Relaxed structures from a DFT study of O on C's site at the C core of the basal 30° Shockley partial in SiC (P63mc)

They can include metastable forms and reference structures, such as a clean host or a free molecule. Learned potentials proposed many of the starting structures, and made any amorphous part.

The defect in the dipole's cell (C447OSi448), relaxed in r2SCAN:
896
Lattice="19.1785 -20.1684 -0.681 18.2296 20.1684 0.7312 0 0 12.3107" pbc="T T T"
Si 20.818 -2.201 0.13
C 15.379 -0.335 0.073
Si 11.822 0.249 0.073
C 17.269 -17.959 0.192
Si 20.837 -17.337 0.195
C 20.889 -15.446 0.249
C 20.897 -5.356 0.24
Si 19.106 -4.731 0.226
C 19.052 -2.836 0.154
C 24.432 -2.802 0.183
Si 15.485 -2.223 0.185
Si 26.209 -2.139 0.196
C 15.552 -15.436 0.285
Si 19.114 -14.812 0.259
C 19.142 -12.916 0.29
C 24.503 -12.933 0.314
Si 15.584 -12.288 0.323
Si 20.926 -12.293 0.291
C 15.592 -10.403 0.322
C 20.933 -10.401 0.302
Si 17.369 -9.773 0.301
Si 22.714 -9.766 0.323
C 17.36 -7.88 0.282
C 22.707 -7.864 0.316
Si 15.58 -7.26 0.297
Si 20.919 -7.246 0.282
C 15.559 -5.375 0.268
Si 13.778 -4.751 0.307
Si 24.474 -4.699 0.277
C 13.73 -2.859 0.264
C 13.805 -12.904 0.363
C 10.258 -10.387 0.426
C 26.288 -10.408 0.384
Si 12.036 -9.77 0.374
C 12.032 -7.885 0.354
Si 10.255 -7.274 0.414
Si 26.285 -7.215 0.391
C 10.252 -5.392 0.422
C 26.281 -5.303 0.358
Si 10.24 -2.346 0.433
O 10.223 -0.533 0.445
Si 28.071 -9.773 0.45
C 28.067 -7.86 0.476
Si 8.481 -4.777 0.503
Si 29.895 -4.702 0.543
C 31.673 -5.354 0.596
C 8.489 -2.878 0.559
C 29.939 -2.804 0.603
C 3.226 -2.844 0.667
Si 5.007 -2.221 0.651
Si 31.753 -2.194 0.69
C 5.099 -0.328 0.745
Si 8.615 0.246 0.71
C 31.879 -0.299 0.836
Si 3.337 0.309 0.774
Si 35.42 0.319 0.838
Si 30.141 0.342 0.91
C 3.43 2.198 0.874
Si 7.044 2.779 0.942
C 8.858 2.087 0.999
C 30.201 2.241 1.025
Si 33.739 2.844 0.961
C 7.094 4.674 0.998
Si 5.304 5.331 0.965
Si 7.112 7.855 1.041
Si 28.48 2.971 1.141
Si 10.694 5.286 1.121
Si 32.017 5.374 1.069
C 10.689 7.202 1.123
C 28.49 4.827 1.162
Si 26.71 5.421 1.24
C 26.709 7.299 1.231
Si 12.471 7.846 1.204
Si 28.488 7.906 1.172
C 12.464 9.747 1.215
Si 24.927 10.402 1.227
C 24.931 12.285 1.222
Si 12.472 12.919 1.248
C 24.998 2.251 1.314
C 12.491 4.665 1.251
C 23.183 4.752 1.321
Si 16.077 5.344 1.324
Si 21.405 5.371 1.341
C 16.052 7.241 1.282
C 21.385 7.264 1.308
Si 17.828 7.873 1.303
Si 23.155 7.897 1.284
C 17.818 9.762 1.292
C 23.151 9.777 1.266
Si 14.248 10.385 1.261
Si 19.596 10.397 1.292
C 14.253 12.286 1.282
C 19.603 12.291 1.3
Si 17.827 12.912 1.308
Si 23.159 12.91 1.269
C 17.852 14.802 1.34
C 23.177 14.795 1.301
Si 16.081 15.435 1.339
Si 21.412 15.431 1.338
Si 25.074 0.351 1.435
C 14.333 2.18 1.418
C 19.705 2.213 1.425
Si 12.513 2.768 1.356
Si 17.917 2.833 1.423
Si 23.224 2.864 1.37
C 17.865 4.723 1.356
C 16.132 17.331 1.401
Si 17.922 17.962 1.418
C 23.343 -0.299 1.524
Si 19.805 0.318 1.529
C 18.002 19.857 1.497
C 18.055 -0.325 1.566
Si 14.454 0.289 1.592
C 19.932 -17.962 1.72
Si 18.166 -17.331 1.739
C 16.392 -2.849 1.724
C 21.731 -2.825 1.692
Si 18.149 -2.213 1.68
Si 23.502 -2.184 1.687
C 12.661 -0.364 1.679
C 18.215 -15.442 1.793
Si 16.446 -14.807 1.823
Si 21.792 -14.817 1.798
C 21.819 -12.919 1.828
Si 18.252 -12.292 1.833
C 18.26 -10.404 1.838
Si 20.039 -9.77 1.837
C 14.696 -7.883 1.845
C 20.031 -7.874 1.823
Si 18.248 -7.255 1.814
C 18.225 -5.367 1.777
C 23.582 -5.337 1.818
Si 16.441 -4.742 1.788
Si 21.783 -4.72 1.773
C 27.207 -2.724 1.815
Si 12.84 -2.247 1.809
C 16.471 -12.914 1.853
Si 12.924 -12.275 1.912
Si 23.607 -12.298 1.851
C 12.928 -10.397 1.904
C 23.61 -10.4 1.868
Si 14.703 -9.773 1.865
Si 25.394 -9.764 1.913
C 25.388 -7.852 1.919
Si 12.917 -7.27 1.883
Si 23.598 -7.233 1.86
C 12.9 -5.385 1.867
Si 27.191 -4.657 1.903
Si 9.365 -9.771 1.973
C 9.364 -7.892 1.959
Si 7.59 -7.273 2.022
Si 28.966 -7.228 2.033
C 7.598 -5.394 2.048
Si 11.123 -4.775 1.958
C 11.084 -2.86 1.981
C 28.975 -5.321 2.05
Si 5.835 -4.751 2.11
Si 7.645 -2.26 2.147
Si 29.051 -2.162 2.143
Si 32.581 -4.725 2.159
C 5.869 -2.859 2.172
C 32.631 -2.828 2.227
Si 2.35 -2.21 2.217
C 7.788 -0.369 2.248
Si 34.43 -2.204 2.266
C 2.426 -0.315 2.292
Si 0.669 0.316 2.315
Si 6.001 0.288 2.301
Si 27.635 0.549 2.347
C 34.519 -0.308 2.365
Si 32.761 0.327 2.402
Si 4.34 2.819 2.434
C 29.273 -0.295 2.454
C 6.121 2.173 2.452
C 32.844 2.218 2.495
C 4.394 4.711 2.489
Si 9.785 2.722 2.636
Si 31.092 2.86 2.565
C 9.79 4.637 2.628
C 31.125 4.749 2.614
Si 8.001 5.303 2.563
C 8.008 7.215 2.585
C 27.62 2.368 2.704
Si 29.37 5.418 2.693
C 29.376 7.296 2.702
Si 9.793 7.843 2.653
C 9.787 9.749 2.679
Si 11.569 10.388 2.745
Si 25.851 2.917 2.824
C 25.827 4.791 2.797
Si 13.394 5.319 2.795
Si 24.054 5.397 2.844
C 13.374 7.222 2.757
C 18.721 7.253 2.848
C 24.044 7.282 2.82
Si 15.153 7.86 2.808
Si 20.494 7.883 2.845
Si 25.818 7.905 2.776
C 15.143 9.754 2.806
C 20.486 9.769 2.829
C 25.816 9.78 2.758
Si 16.925 10.39 2.828
Si 22.263 10.402 2.809
C 11.569 12.296 2.771
C 16.931 12.288 2.842
C 22.269 12.291 2.811
Si 15.152 12.912 2.83
Si 20.495 12.914 2.839
C 11.605 2.124 2.898
C 22.357 2.228 2.928
Si 15.238 2.818 2.946
Si 20.577 2.846 2.949
C 15.19 4.707 2.863
C 20.528 4.734 2.891
Si 18.746 5.358 2.887
C 15.178 14.804 2.862
C 20.517 14.801 2.871
Si 18.749 15.434 2.888
C 18.796 17.328 2.946
C 26.054 -0.249 2.989
Si 22.447 0.333 3.043
C 17.037 2.202 2.971
C 15.405 -0.339 3.122
C 20.701 -0.314 3.087
Si 17.152 0.307 3.082
C 19.052 -2.837 3.233
Si 20.816 -2.201 3.209
C 17.268 -17.959 3.268
Si 20.833 -17.335 3.273
C 20.887 -15.444 3.327
Si 19.113 -14.811 3.337
C 15.567 -5.38 3.344
C 20.897 -5.356 3.319
Si 19.106 -4.732 3.304
C 13.751 -2.874 3.329
C 24.448 -2.789 3.26
Si 15.498 -2.227 3.254
Si 26.236 -2.12 3.279
Si 11.788 0.243 3.294
C 15.552 -15.436 3.362
C 13.806 -12.905 3.44
C 19.141 -12.915 3.367
C 24.499 -12.927 3.392
Si 15.585 -12.29 3.4
Si 20.925 -12.292 3.368
C 15.593 -10.406 3.398
C 20.932 -10.401 3.379
Si 17.37 -9.775 3.378
Si 22.714 -9.767 3.4
C 12.034 -7.895 3.432
C 17.364 -7.882 3.359
C 22.706 -7.865 3.394
Si 15.585 -7.265 3.375
Si 20.919 -7.247 3.36
C 26.283 -5.302 3.434
Si 13.789 -4.765 3.384
Si 24.479 -4.692 3.354
C 10.256 -10.389 3.504
C 26.288 -10.408 3.462
Si 12.037 -9.777 3.451
Si 28.071 -9.772 3.528
Si 10.253 -7.292 3.488
Si 26.286 -7.215 3.468
C 10.248 -5.423 3.497
C 28.067 -7.859 3.553
Si 8.477 -4.793 3.592
Si 29.893 -4.703 3.625
Si 10.229 -2.324 3.617
C 31.672 -5.354 3.675
C 8.473 -2.919 3.658
C 3.216 -2.846 3.742
C 29.935 -2.806 3.693
Si 4.993 -2.223 3.73
Si 31.748 -2.19 3.774
C 5.071 -0.329 3.807
Si 3.32 0.31 3.842
C 31.859 -0.295 3.933
Si 8.587 0.261 3.883
Si 35.421 0.319 3.914
Si 30.102 0.35 4.005
C 3.424 2.2 3.951
Si 7.033 2.8 4.032
Si 33.739 2.844 4.038
Si 5.299 5.34 4.045
C 8.81 2.135 4.095
C 30.204 2.239 4.109
C 7.081 4.691 4.078
Si 32.018 5.373 4.146
Si 7.111 7.856 4.119
C 10.216 -0.514 4.162
Si 28.474 2.927 4.228
C 28.486 4.803 4.244
Si 10.7 5.29 4.2
C 10.69 7.205 4.2
Si 28.487 7.906 4.249
C 12.504 4.682 4.326
Si 26.712 5.415 4.318
C 26.709 7.295 4.309
Si 12.473 7.847 4.281
C 12.465 9.748 4.292
C 23.15 9.777 4.343
Si 14.249 10.385 4.338
Si 24.927 10.401 4.304
C 24.93 12.284 4.3
Si 12.472 12.919 4.325
Si 23.158 12.908 4.347
C 24.998 2.26 4.389
Si 12.54 2.789 4.426
Si 23.224 2.865 4.445
C 17.865 4.722 4.433
C 23.182 4.753 4.398
Si 16.077 5.345 4.402
Si 21.404 5.372 4.418
C 16.052 7.241 4.359
C 21.384 7.264 4.386
Si 17.828 7.873 4.38
Si 23.154 7.896 4.361
C 17.818 9.762 4.369
Si 19.597 10.397 4.37
C 14.253 12.287 4.359
C 19.604 12.29 4.378
Si 17.827 12.912 4.386
C 17.852 14.802 4.417
C 23.173 14.791 4.377
Si 16.081 15.435 4.416
Si 21.408 15.429 4.415
Si 25.112 0.368 4.496
C 14.36 2.186 4.49
C 19.706 2.213 4.503
Si 17.917 2.833 4.501
C 16.132 17.331 4.477
Si 17.921 17.961 4.495
C 18.05 -0.323 4.646
C 23.362 -0.29 4.585
Si 19.801 0.318 4.609
C 18 19.857 4.572
C 12.852 -0.374 4.733
Si 14.542 0.292 4.654
C 19.929 -17.961 4.798
Si 18.165 -17.331 4.817
Si 21.784 -4.719 4.85
C 16.393 -2.848 4.803
C 21.734 -2.822 4.767
Si 18.149 -2.212 4.758
Si 23.505 -2.176 4.76
C 18.214 -15.441 4.871
Si 16.445 -14.807 4.901
Si 21.788 -14.813 4.877
C 16.47 -12.914 4.931
C 21.817 -12.916 4.906
Si 18.251 -12.292 4.911
Si 23.606 -12.296 4.929
C 18.26 -10.404 4.916
C 23.61 -10.399 4.947
Si 14.709 -9.78 4.943
Si 20.039 -9.77 4.915
C 14.708 -7.897 4.923
C 20.031 -7.875 4.901
Si 18.249 -7.256 4.892
Si 23.598 -7.233 4.936
C 12.932 -5.425 4.941
C 18.227 -5.367 4.855
C 23.583 -5.337 4.892
Si 16.442 -4.742 4.867
C 27.197 -2.734 4.896
Si 12.879 -2.269 4.877
Si 12.924 -12.276 4.99
C 12.929 -10.399 4.983
Si 25.394 -9.763 4.991
C 9.363 -7.897 5.04
C 25.389 -7.85 4.997
Si 12.932 -7.291 4.96
Si 11.157 -4.844 5.021
Si 27.189 -4.661 4.981
C 11.172 -3.016 5.022
Si 9.365 -9.774 5.053
Si 7.589 -7.278 5.104
Si 28.965 -7.229 5.111
C 7.591 -5.406 5.13
C 28.973 -5.325 5.129
Si 5.829 -4.756 5.188
Si 32.583 -4.727 5.236
C 5.842 -2.87 5.25
Si 7.603 -2.249 5.217
Si 29.022 -2.15 5.222
C 32.637 -2.831 5.303
Si 2.347 -2.21 5.296
Si 34.433 -2.204 5.343
C 7.614 -0.359 5.326
C 2.421 -0.315 5.37
C 34.528 -0.308 5.441
Si 0.665 0.316 5.393
Si 5.925 0.299 5.384
C 29.161 -0.264 5.515
Si 32.774 0.329 5.471
C 6.096 2.185 5.53
Si 4.33 2.829 5.513
C 32.848 2.219 5.573
Si 31.096 2.862 5.64
C 4.386 4.718 5.567
Si 8.003 5.305 5.639
Si 9.8 2.73 5.697
C 9.797 4.646 5.705
C 31.126 4.751 5.691
C 8.008 7.218 5.663
Si 9.793 7.845 5.73
C 27.591 2.371 5.778
Si 29.371 5.42 5.763
C 13.375 7.227 5.836
C 29.377 7.297 5.777
C 9.787 9.751 5.756
C 25.815 9.778 5.836
Si 11.57 10.388 5.822
C 11.57 12.296 5.849
C 10.251 -0.523 5.916
Si 25.837 2.928 5.899
C 15.192 4.711 5.943
C 25.821 4.797 5.877
Si 13.396 5.325 5.876
Si 24.051 5.399 5.921
C 18.721 7.252 5.926
C 24.041 7.283 5.898
Si 15.154 7.862 5.887
Si 20.494 7.882 5.923
Si 25.817 7.904 5.853
C 15.144 9.755 5.883
C 20.486 9.769 5.907
Si 16.926 10.391 5.906
Si 22.262 10.401 5.887
C 16.932 12.288 5.92
C 22.269 12.29 5.89
Si 15.153 12.911 5.908
Si 20.495 12.913 5.917
C 15.179 14.804 5.94
C 20.516 14.8 5.949
C 25.947 -0.286 6.045
C 11.643 2.149 5.952
C 22.36 2.228 6.006
Si 15.242 2.821 6.025
Si 20.578 2.845 6.028
C 20.528 4.734 5.969
Si 18.745 5.358 5.965
Si 18.748 15.434 5.966
C 18.793 17.328 6.024
Si 22.456 0.334 6.113
Si 27.589 0.552 6.141
C 17.042 2.204 6.052
C 15.421 -0.334 6.222
C 20.706 -0.313 6.164
Si 11.882 0.256 6.193
Si 17.158 0.309 6.175
C 17.268 -17.959 6.348
C 19.052 -2.835 6.312
C 24.432 -2.802 6.339
Si 15.502 -2.222 6.338
Si 20.818 -2.201 6.287
Si 20.83 -17.332 6.351
C 15.552 -15.436 6.441
C 20.884 -15.442 6.405
Si 19.111 -14.81 6.415
C 19.14 -12.915 6.446
Si 20.925 -12.291 6.447
C 17.365 -7.883 6.438
Si 20.919 -7.246 6.438
C 15.57 -5.381 6.423
C 20.898 -5.355 6.396
Si 19.106 -4.731 6.383
Si 24.473 -4.699 6.432
C 13.761 -2.874 6.416
Si 26.208 -2.139 6.351
C 13.805 -12.905 6.519
C 24.502 -12.929 6.469
Si 15.585 -12.291 6.479
C 15.594 -10.407 6.479
C 20.932 -10.4 6.457
C 26.288 -10.407 6.539
Si 12.038 -9.777 6.53
Si 17.37 -9.775 6.456
Si 22.714 -9.765 6.478
C 12.035 -7.897 6.51
C 22.707 -7.864 6.472
Si 15.587 -7.265 6.452
Si 26.285 -7.215 6.547
C 26.281 -5.302 6.513
Si 13.791 -4.764 6.461
Si 10.263 -2.327 6.506
C 10.257 -10.391 6.583
Si 28.071 -9.772 6.606
C 28.067 -7.859 6.632
Si 10.253 -7.292 6.571
C 10.25 -5.428 6.572
Si 8.483 -4.783 6.657
Si 29.895 -4.702 6.698
C 8.49 -2.905 6.703
C 31.673 -5.354 6.752
C 3.211 -2.848 6.822
C 29.94 -2.804 6.758
Si 4.986 -2.221 6.809
Si 31.753 -2.194 6.845
Si 8.675 0.226 6.804
C 5.037 -0.328 6.899
Si 3.306 0.313 6.93
C 31.88 -0.299 6.992
Si 35.42 0.319 6.995
C 3.417 2.203 7.03
Si 30.142 0.342 7.065
Si 7.05 2.78 7.099
Si 33.739 2.844 7.117
Si 5.303 5.335 7.121
C 8.846 2.107 7.153
C 30.202 2.241 7.18
C 7.09 4.68 7.153
Si 32.017 5.373 7.224
Si 7.112 7.857 7.196
Si 28.48 2.971 7.297
C 28.49 4.827 7.318
Si 10.7 5.294 7.277
C 10.691 7.209 7.278
Si 28.487 7.905 7.328
C 12.503 4.688 7.406
Si 26.71 5.42 7.395
C 16.051 7.242 7.438
C 26.708 7.297 7.387
Si 12.473 7.848 7.36
Si 23.154 7.896 7.439
C 12.465 9.749 7.371
C 17.818 9.762 7.447
C 23.15 9.776 7.421
Si 14.249 10.386 7.416
Si 19.597 10.397 7.448
Si 24.927 10.399 7.384
C 14.253 12.287 7.437
C 24.929 12.28 7.381
Si 12.472 12.919 7.403
Si 23.158 12.907 7.426
C 24.998 2.251 7.47
Si 12.537 2.793 7.497
Si 23.223 2.864 7.526
C 17.864 4.723 7.513
C 23.182 4.752 7.476
Si 16.076 5.345 7.482
Si 21.404 5.371 7.497
C 21.384 7.263 7.464
Si 17.827 7.873 7.459
C 19.604 12.29 7.456
Si 17.827 12.912 7.464
C 17.852 14.802 7.496
C 23.172 14.789 7.458
Si 16.081 15.435 7.495
Si 21.408 15.429 7.494
Si 25.073 0.351 7.591
C 14.353 2.189 7.567
C 19.705 2.214 7.582
Si 17.917 2.834 7.581
C 16.131 17.331 7.557
Si 17.921 17.961 7.575
C 18.054 -0.323 7.731
C 23.342 -0.299 7.68
Si 14.484 0.294 7.727
Si 19.804 0.318 7.69
C 18.001 19.857 7.655
C 21.73 -2.824 7.849
Si 18.149 -2.211 7.84
Si 23.501 -2.183 7.843
C 12.744 -0.355 7.788
C 19.93 -17.961 7.878
Si 18.166 -17.331 7.895
C 18.215 -15.441 7.949
C 18.226 -5.366 7.934
Si 16.442 -4.74 7.946
Si 21.782 -4.72 7.929
C 16.392 -2.846 7.886
Si 12.844 -2.24 7.938
Si 16.446 -14.807 7.979
Si 21.79 -14.815 7.953
C 16.471 -12.914 8.01
C 21.818 -12.917 7.983
Si 18.252 -12.292 7.99
Si 23.606 -12.297 8.006
C 18.26 -10.403 7.995
C 23.61 -10.399 8.024
Si 14.705 -9.775 8.021
Si 20.039 -9.77 7.993
C 14.7 -7.888 8
C 20.031 -7.874 7.979
Si 12.922 -7.274 8.035
Si 18.248 -7.255 7.971
Si 23.598 -7.233 8.016
C 12.911 -5.397 8.017
C 23.582 -5.337 7.974
C 27.207 -2.724 7.97
Si 12.924 -12.275 8.069
C 12.928 -10.398 8.062
Si 9.365 -9.771 8.132
Si 25.394 -9.764 8.069
C 9.364 -7.893 8.121
C 25.388 -7.851 8.075
Si 11.136 -4.778 8.082
Si 27.191 -4.657 8.058
C 11.114 -2.904 8.066
Si 7.591 -7.272 8.179
Si 28.966 -7.228 8.189
C 7.598 -5.399 8.203
C 28.975 -5.321 8.206
Si 5.836 -4.75 8.261
Si 32.581 -4.725 8.315
C 5.863 -2.862 8.318
Si 7.641 -2.241 8.273
Si 29.051 -2.162 8.299
C 7.708 -0.357 8.345
C 32.631 -2.828 8.383
Si 2.348 -2.21 8.376
Si 34.431 -2.203 8.423
Si 5.979 0.291 8.426
C 2.422 -0.315 8.459
C 34.52 -0.308 8.522
Si 0.668 0.316 8.477
Si 27.635 0.549 8.502
C 29.274 -0.295 8.609
Si 32.761 0.327 8.558
C 6.11 2.179 8.6
Si 4.339 2.823 8.586
C 4.39 4.715 8.643
C 32.844 2.218 8.651
Si 31.092 2.86 8.721
Si 8.004 5.304 8.714
C 8.008 7.217 8.74
Si 9.796 2.717 8.765
C 9.794 4.643 8.778
C 31.125 4.749 8.77
Si 29.37 5.418 8.849
Si 9.793 7.844 8.808
C 9.787 9.75 8.835
C 27.62 2.368 8.86
C 13.374 7.224 8.917
C 29.376 7.296 8.859
Si 25.818 7.905 8.932
C 25.816 9.779 8.915
Si 11.57 10.388 8.9
C 11.57 12.296 8.927
C 11.633 2.159 9.026
Si 25.851 2.917 8.979
C 15.189 4.708 9.023
C 20.527 4.734 9.048
C 25.827 4.791 8.953
Si 13.392 5.32 8.956
Si 18.745 5.358 9.044
Si 24.054 5.397 8.999
C 18.721 7.253 9.004
C 24.043 7.282 8.976
Si 15.153 7.861 8.966
Si 20.493 7.883 9.001
C 15.143 9.754 8.961
C 20.486 9.769 8.985
Si 16.925 10.391 8.984
Si 22.262 10.402 8.965
C 16.932 12.288 8.998
C 22.268 12.29 8.969
Si 15.152 12.912 8.986
Si 20.496 12.913 8.996
C 15.178 14.804 9.018
C 20.517 14.8 9.028
Si 18.749 15.434 9.045
C 26.054 -0.249 9.144
C 17.034 2.203 9.131
C 22.356 2.228 9.084
Si 15.235 2.817 9.102
Si 20.576 2.846 9.107
C 18.795 17.328 9.104
C 20.699 -0.313 9.247
Si 17.138 0.308 9.249
Si 22.445 0.333 9.2
C 15.384 -0.334 9.294
Si 11.79 0.266 9.291
C 17.269 -17.959 9.425
Si 20.837 -17.336 9.428
C 19.05 -2.836 9.392
C 24.448 -2.789 9.415
Si 15.484 -2.222 9.413
Si 20.814 -2.201 9.367
Si 26.236 -2.12 9.435
C 15.552 -15.436 9.518
C 20.888 -15.445 9.482
Si 19.114 -14.812 9.493
C 19.141 -12.916 9.524
C 24.5 -12.928 9.547
Si 20.926 -12.292 9.524
C 20.932 -10.401 9.535
Si 17.369 -9.773 9.534
C 17.361 -7.88 9.515
Si 15.582 -7.26 9.529
Si 20.919 -7.247 9.516
C 15.561 -5.375 9.5
C 20.896 -5.356 9.475
Si 13.78 -4.752 9.534
Si 19.105 -4.731 9.462
Si 24.48 -4.692 9.509
C 13.733 -2.861 9.487
C 10.223 -0.474 9.53
C 13.806 -12.904 9.597
Si 15.585 -12.289 9.557
C 15.592 -10.403 9.556
C 26.288 -10.408 9.617
Si 12.037 -9.771 9.607
Si 22.714 -9.767 9.556
C 12.034 -7.887 9.588
C 22.706 -7.865 9.55
Si 10.257 -7.271 9.644
Si 26.286 -7.215 9.623
C 10.255 -5.394 9.648
C 26.283 -5.302 9.589
Si 10.232 -2.25 9.62
C 10.257 -10.387 9.661
Si 28.071 -9.773 9.683
C 28.067 -7.86 9.709
Si 8.482 -4.771 9.732
C 31.672 -5.354 9.83
Si 29.893 -4.703 9.781
C 8.483 -2.902 9.785
C 29.935 -2.806 9.848
C 3.224 -2.844 9.899
Si 5.006 -2.222 9.879
Si 31.748 -2.19 9.93
Si 8.667 0.252 9.905
C 5.096 -0.328 9.971
Si 3.337 0.309 10.005
C 31.859 -0.295 10.088
Si 35.422 0.319 10.072
C 3.429 2.199 10.107
Si 30.101 0.35 10.16
C 8.823 2.134 10.229
Si 7.045 2.793 10.169
Si 33.739 2.844 10.194
C 7.083 4.688 10.229
Si 5.301 5.338 10.197
C 30.204 2.239 10.264
Si 32.018 5.374 10.302
Si 7.111 7.855 10.273
Si 28.474 2.927 10.383
C 28.486 4.803 10.399
Si 10.696 5.288 10.351
C 10.689 7.204 10.357
Si 12.471 7.846 10.439
Si 28.487 7.908 10.406
C 12.464 9.748 10.449
C 24.998 2.26 10.544
C 12.496 4.674 10.492
Si 26.712 5.415 10.473
C 16.051 7.24 10.516
C 21.384 7.264 10.541
C 26.71 7.296 10.464
Si 17.827 7.873 10.537
Si 23.154 7.897 10.516
C 17.818 9.762 10.525
C 23.151 9.777 10.499
Si 14.248 10.385 10.494
Si 19.596 10.397 10.526
Si 24.928 10.403 10.461
C 14.253 12.287 10.515
C 19.603 12.29 10.534
C 24.931 12.286 10.458
Si 12.472 12.919 10.481
Si 17.827 12.912 10.542
Si 23.16 12.911 10.503
C 23.177 14.794 10.534
Si 12.525 2.774 10.567
Si 23.224 2.865 10.601
C 17.863 4.722 10.591
C 23.182 4.753 10.553
Si 16.074 5.343 10.56
Si 21.405 5.372 10.574
C 17.853 14.802 10.574
Si 16.081 15.435 10.572
Si 21.412 15.431 10.57
C 16.132 17.331 10.634
C 23.363 -0.291 10.74
Si 25.113 0.368 10.652
C 14.344 2.184 10.651
C 19.702 2.213 10.661
Si 17.913 2.832 10.659
Si 17.922 17.961 10.653
C 18.002 19.857 10.733
C 18.039 -0.323 10.808
Si 14.481 0.292 10.822
Si 19.795 0.317 10.767
C 21.735 -2.822 10.923
Si 18.142 -2.212 10.916
Si 23.506 -2.176 10.915
C 12.744 -0.36 10.895
C 19.934 -17.963 10.954
Si 18.167 -17.332 10.973
C 18.216 -15.442 11.027
Si 21.792 -14.817 11.031
Si 18.246 -7.254 11.048
C 18.222 -5.365 11.012
C 23.583 -5.337 11.048
Si 16.436 -4.738 11.023
Si 21.785 -4.719 11.005
C 16.381 -2.844 10.962
Si 12.848 -2.24 11.027
Si 16.446 -14.807 11.057
C 16.471 -12.914 11.087
C 21.819 -12.918 11.061
Si 12.924 -12.273 11.146
Si 18.252 -12.292 11.067
Si 23.607 -12.298 11.084
C 12.928 -10.394 11.139
C 18.259 -10.403 11.072
C 23.611 -10.4 11.102
Si 14.704 -9.772 11.099
Si 20.039 -9.77 11.071
Si 25.394 -9.764 11.146
C 14.697 -7.883 11.078
C 20.029 -7.874 11.057
Si 12.919 -7.267 11.114
Si 23.599 -7.233 11.091
C 12.906 -5.386 11.097
Si 27.189 -4.661 11.136
C 27.198 -2.734 11.051
Si 9.367 -9.765 11.208
C 9.367 -7.883 11.196
C 25.389 -7.851 11.152
Si 11.132 -4.771 11.173
C 11.103 -2.884 11.184
Si 7.591 -7.269 11.257
Si 28.965 -7.229 11.267
C 7.599 -5.391 11.282
C 28.973 -5.325 11.284
Si 5.837 -4.749 11.34
Si 7.639 -2.244 11.343
Si 32.583 -4.727 11.392
C 5.867 -2.859 11.402
Si 29.022 -2.15 11.378
C 32.636 -2.831 11.459
Si 2.356 -2.21 11.452
Si 34.433 -2.204 11.499
C 7.749 -0.355 11.469
C 2.438 -0.315 11.532
Si 5.996 0.292 11.525
C 34.526 -0.309 11.597
Si 0.675 0.315 11.552
Si 32.773 0.329 11.626
C 29.161 -0.264 11.67
C 6.118 2.178 11.68
C 32.848 2.219 11.728
Si 4.341 2.821 11.665
C 4.393 4.712 11.721
Si 9.776 2.727 11.827
Si 31.096 2.862 11.795
C 31.126 4.751 11.846
Si 8 5.303 11.789
C 8.008 7.215 11.818
C 27.591 2.372 11.933
C 9.791 4.638 11.859
Si 29.371 5.421 11.918
C 29.377 7.298 11.932
Si 9.792 7.842 11.886
C 9.787 9.749 11.912
C 25.822 4.798 12.032
Si 13.39 5.316 12.033
C 13.373 7.221 11.994
Si 15.152 7.86 12.043
Si 25.819 7.906 12.009
C 15.143 9.754 12.039
C 25.818 9.782 11.991
Si 11.569 10.387 11.978
Si 22.263 10.403 12.043
C 11.569 12.295 12.005
C 22.269 12.292 12.045
C 11.591 2.106 12.113
Si 25.837 2.928 12.054
C 15.187 4.706 12.101
C 20.528 4.734 12.124
Si 18.746 5.358 12.12
Si 24.051 5.4 12.076
C 18.722 7.253 12.082
C 24.043 7.285 12.053
Si 20.494 7.883 12.078
C 20.487 9.769 12.062
Si 16.925 10.39 12.061
C 16.931 12.287 12.075
Si 15.152 12.911 12.063
Si 20.496 12.914 12.073
C 15.179 14.803 12.095
C 20.519 14.802 12.105
Si 18.75 15.434 12.122
C 25.948 -0.287 12.2
C 17.03 2.202 12.21
C 22.36 2.228 12.161
Si 15.23 2.816 12.182
Si 20.578 2.845 12.183
C 18.799 17.329 12.181
C 20.707 -0.314 12.317
Si 17.136 0.308 12.333
Si 22.457 0.334 12.267
Si 27.59 0.553 12.296
